Relaxed structures: RbO8

One point defect at a time was put into RbO8: O vacancy (3-fold site); Rb vacancy. The perfect cell has 36 atoms. Its lattice was held, and the atoms relaxed.

A neutral O vacancy (3-fold site) in RbO8 (C2/m), 36-atom cell, relaxed in PBEsol:
35
Lattice="-4.381 5.4009 4.912 4.381 5.4009 -4.912 -5.4226 -5.4009 -4.4692" pbc="T T T"
O -2.938 -0.822 -6.394
O -2.938 1.7 -6.394
O -4.275 -2.192 -5.515
O -4.275 3.07 -5.515
Rb -0.346 3.008 -4.788
O -1.742 0.439 -3.754
O -1.773 5.84 -3.683
O 1.816 4.591 -2.954
O 1.816 7.089 -2.954
O -0.992 0.439 -2.762
O -0.946 5.84 -2.761
O -3.076 -0.984 -2.74
O -3.076 1.862 -2.74
O -5.872 -2.158 -2.436
O -5.872 3.036 -2.436
O -3.184 4.592 -2.416
O -3.184 7.087 -2.416
O 0.453 3.224 -2.07
O -4.248 5.84 -1.995
O -2.351 -0.98 -1.754
O -4.417 0.439 -1.769
O -2.351 1.858 -1.754
O -7.257 -0.829 -1.553
O -7.257 1.707 -1.553
O -2.3 4.425 -1.559
O -2.3 7.255 -1.559
O -3.688 0.439 -0.77
Rb -0.322 0.439 0.026
Rb -0.005 5.84 -0.049
Rb -4.727 3.271 0.124
O -1.13 3.232 0.992
O -1.13 8.448 0.992
O -2.498 4.569 1.889
O -2.498 7.111 1.889
O -3.928 3.055 2.842

A neutral Rb vacancy in RbO8 (C2/m), 36-atom cell, relaxed in PBEsol:
{"group": "C2/m", "cell": {"a": 13.164, "b": 10.802, "c": 9.439, "beta": 131.94}, "sites": [["O", "4i", 0.0639, 0, 0.3435], ["O", "4i", 0.0767, 0.5, 0.3384], ["O", "4i", 0.1187, 0, 0.5128], ["O", "4i", 0.1194, 0.5, 0.5009], ["O", "8j", 0.0731, 0.2423, 0.8638], ["O", "8j", 0.1357, 0.2415, 0.035], ["O", "8j", 0.2201, 0.1182, 0.9138], ["O", "8j", 0.2202, 0.3828, 0.9174], ["O", "8j", 0.2227, 0.1315, 0.4175], ["O", "8j", 0.228, 0.37, 0.4178], ["Rb", "2a", 0, 0, 0], ["Rb", "4h", 0, 0.249, 0.5]]}
